Relaxed structures from a DFT study of a free-standing (-111) film of 5 cation layers cut from monoclinic (P21/c) HfO2; with 4 H2O taken up on each face per 44 Å² cell

They can include metastable forms, forms that only their symmetry keeps from distorting, and reference structures, such as a clean host or a free molecule. Many lattices were held, and may come from another functional. Learned potentials proposed many of the starting structures, and made any amorphous part.

A film (16 H, 20 Hf and 48 O atoms), relaxed in r2SCAN+rVV10:
84
Lattice="6.6928 0 0 3.2212 6.5086 0 0 0 34.8" pbc="T T F"
H 7.503 2.274 7.003
O 7.262 2.196 7.93
H 5.803 1.334 8.311
H 1.243 1.547 8.335
H 4.952 4.202 8.551
O 4.222 4.842 8.594
H 4.698 5.742 8.667
H 3.091 0.731 8.784
O 5.038 0.905 8.774
H 8.493 6.471 8.875
O 2.185 0.562 9.084
H 8.13 3.726 9.111
O 8.336 4.397 9.78
O 5.561 3.469 10.356
O 0.127 0.064 10.635
O 3.348 2.38 10.836
Hf 3.613 4.42 10.764
Hf 5.34 1.501 11.046
Hf 2.041 0.822 11.209
O 7.205 6.441 11.233
Hf 7.016 4.42 11.486
O 7.323 2.273 11.8
O 5.095 5.312 12.014
O 2.297 4.517 12.329
O 5.127 1.853 13.023
O 2.343 1.086 13.387
O 6.826 4.188 13.614
Hf 7.071 1.995 13.915
O 3.397 6.48 14.063
Hf 5.33 5.596 14.183
Hf 8.804 4.917 14.33
O 4.04 4.028 14.466
Hf 3.839 2.002 14.609
O 7.306 6.331 14.914
O 1.872 2.913 15.123
O 5.775 2.122 15.496
O 5.136 6.003 16.169
O 9.044 5.197 16.533
O 3.609 1.784 16.746
Hf 7.076 6.106 17.052
O 6.873 4.081 17.184
Hf 2.116 3.196 17.315
Hf 5.582 2.522 17.487
O 0.824 1.637 17.618
Hf 3.842 6.12 17.75
O 4.089 3.934 18.056
O 5.346 0.521 18.269
O 5.783 6.224 18.633
O 1.922 3.596 19.307
O 5.825 2.805 19.68
O 3.612 5.895 19.888
Hf 3.858 3.715 20.193
O 3.657 1.689 20.335
Hf 5.586 0.801 20.471
Hf 2.366 0.122 20.618
O 7.52 5.747 20.74
Hf 7.319 3.723 20.887
O 0.871 1.53 21.187
O 5.354 4.633 21.415
O 2.57 3.864 21.78
O 5.4 1.202 22.472
O 2.602 0.406 22.788
O 7.067 3.445 23.002
Hf 0.681 1.298 23.316
Hf 5.656 4.897 23.592
O 3.712 5.786 23.569
Hf 2.357 4.218 23.757
Hf 4.084 1.299 24.038
O 4.348 3.338 23.966
O 7.569 5.654 24.167
O 2.136 2.25 24.446
O 6.053 1.321 25.022
H 6.259 1.993 25.691
O 5.512 5.157 25.718
H 9.116 5.756 25.929
O 2.658 4.813 26.029
H 4.605 4.988 26.017
H 6.22 6.484 26.135
O 3.476 0.876 26.207
H 2.746 1.515 26.252
H 6.453 4.17 26.466
H 8.585 4.384 26.491
O 7.127 3.522 26.87
H 6.885 3.442 27.797

A film (16 H, 20 Hf and 48 O atoms), relaxed in r2SCAN+rVV10:
84
Lattice="6.6928 0 0 3.2212 6.5086 0 0 0 34.8" pbc="T T F"
H 1.591 2.529 6.975
O 2.091 2.697 7.777
H 3.409 3.779 8.081
H 2.16 1.813 8.276
O 4.062 4.357 8.544
H 4.862 3.814 8.706
H 4.949 6.371 8.731
H 3.915 0.629 8.864
O 4.908 0.78 8.904
H 8.494 6.388 8.977
O 2.321 0.512 9.127
H 8.224 3.772 9.134
O 8.334 4.412 9.859
O 5.575 3.455 10.372
O 0.151 0.002 10.628
O 3.359 2.325 10.826
Hf 3.604 4.383 10.831
Hf 5.359 1.453 11.05
Hf 2.061 0.782 11.242
O 7.229 6.408 11.395
Hf 7.017 4.385 11.536
O 7.321 2.221 11.814
O 5.091 5.272 12.058
O 2.311 4.424 12.387
O 5.127 1.865 13.038
O 2.335 1.064 13.421
O 6.827 4.156 13.658
Hf 7.066 1.967 13.943
O 3.388 6.448 14.07
Hf 5.329 5.572 14.218
Hf 8.8 4.89 14.379
O 4.044 4.009 14.532
Hf 3.841 1.98 14.63
O 7.301 6.309 14.944
O 1.87 2.885 15.157
O 5.776 2.076 15.526
O 5.128 6.001 16.199
O 9.038 5.179 16.564
O 3.607 1.764 16.777
Hf 7.069 6.091 17.084
O 6.865 4.061 17.2
Hf 2.112 3.174 17.343
Hf 5.576 2.503 17.514
O 0.819 1.621 17.659
Hf 3.836 6.103 17.781
O 4.083 3.917 18.084
O 5.34 0.501 18.299
O 5.777 6.199 18.664
O 1.915 3.584 19.333
O 5.818 2.788 19.707
O 3.606 5.879 19.918
Hf 3.851 3.699 20.221
O 3.649 1.673 20.361
Hf 5.579 0.785 20.5
Hf 2.36 0.106 20.649
O 7.514 5.731 20.772
Hf 7.312 3.707 20.915
O 0.864 1.514 21.216
O 5.347 4.615 21.443
O 2.563 3.846 21.807
O 5.392 1.186 22.501
O 2.594 0.39 22.816
O 7.06 3.429 23.03
Hf 0.673 1.282 23.344
Hf 5.649 4.88 23.62
O 3.704 5.769 23.595
Hf 2.349 4.201 23.784
O 4.341 3.322 23.995
Hf 4.077 1.282 24.066
O 7.562 5.638 24.195
O 2.129 2.233 24.475
O 6.046 1.305 25.049
H 6.252 1.976 25.719
O 5.504 5.142 25.746
H 4.597 4.973 26.045
H 9.106 5.736 25.958
O 2.649 4.794 26.056
O 3.469 0.86 26.236
H 6.213 6.469 26.163
H 2.74 1.5 26.282
H 6.444 4.152 26.494
H 8.577 4.363 26.518
O 7.115 3.502 26.898
H 6.873 3.423 27.825

A film (16 H, 20 Hf and 48 O atoms), relaxed in r2SCAN+rVV10:
84
Lattice="6.6928 0 0 3.2212 6.5086 0 0 0 33.7" pbc="T T F"
O 7.44 2.192 7.038
H 3.317 5.019 6.982
H 1.377 1.48 7.31
H 6.016 1.664 7.328
H 4.527 2.131 7.452
O 4.073 4.702 7.486
O 5.087 1.364 7.646
H 7.684 2.973 7.574
H 4.72 5.501 7.558
H 3.19 0.293 7.734
O 2.28 0.215 8.044
H 8.171 5.217 8.298
O 8.317 4.348 8.696
O 5.535 3.501 9.352
O 0.115 0.044 9.518
O 3.322 2.348 9.674
Hf 3.625 4.398 9.699
Hf 5.355 1.488 9.94
Hf 2.048 0.791 10.104
O 7.238 6.421 10.16
Hf 7.007 4.405 10.444
O 7.327 2.251 10.698
O 5.091 5.329 10.961
O 2.315 4.454 11.27
O 5.126 1.865 11.926
O 2.348 1.083 12.292
O 6.826 4.177 12.546
Hf 7.074 1.983 12.825
O 3.396 6.471 12.977
Hf 5.331 5.597 13.11
Hf 8.81 4.905 13.26
O 4.05 4.026 13.412
Hf 3.846 1.997 13.519
O 7.308 6.325 13.83
O 1.875 2.9 14.04
O 5.782 2.104 14.409
O 5.136 6.016 15.091
O 9.045 5.193 15.452
O 3.614 1.78 15.663
Hf 7.077 6.105 15.971
O 6.874 4.077 16.092
Hf 2.119 3.19 16.231
Hf 5.584 2.518 16.4
O 0.825 1.635 16.543
Hf 3.842 6.117 16.671
O 4.091 3.931 16.972
O 5.348 0.517 17.187
O 5.785 6.217 17.553
O 1.924 3.595 18.222
O 5.826 2.802 18.595
O 3.614 5.892 18.807
Hf 3.86 3.712 19.109
O 3.658 1.686 19.254
Hf 5.588 0.799 19.389
Hf 2.368 0.119 19.537
O 7.522 5.744 19.658
Hf 7.321 3.72 19.804
O 0.873 1.527 20.105
O 5.355 4.629 20.332
O 2.571 3.862 20.696
O 5.401 1.196 21.39
O 2.603 0.402 21.706
O 7.069 3.442 21.919
Hf 0.682 1.294 22.233
Hf 5.658 4.892 22.51
O 3.714 5.782 22.489
Hf 2.358 4.214 22.673
O 4.35 3.334 22.881
Hf 4.085 1.294 22.955
O 7.571 5.65 23.084
O 2.137 2.246 23.364
O 6.054 1.319 23.939
H 6.261 1.988 24.609
O 5.515 5.148 24.636
H 9.116 5.746 24.848
O 2.659 4.803 24.946
H 4.609 4.979 24.935
O 3.475 0.87 25.123
H 6.222 6.478 25.052
H 2.745 1.509 25.167
H 6.456 4.161 25.385
H 8.587 4.372 25.408
O 7.128 3.511 25.791
H 6.889 3.437 26.718
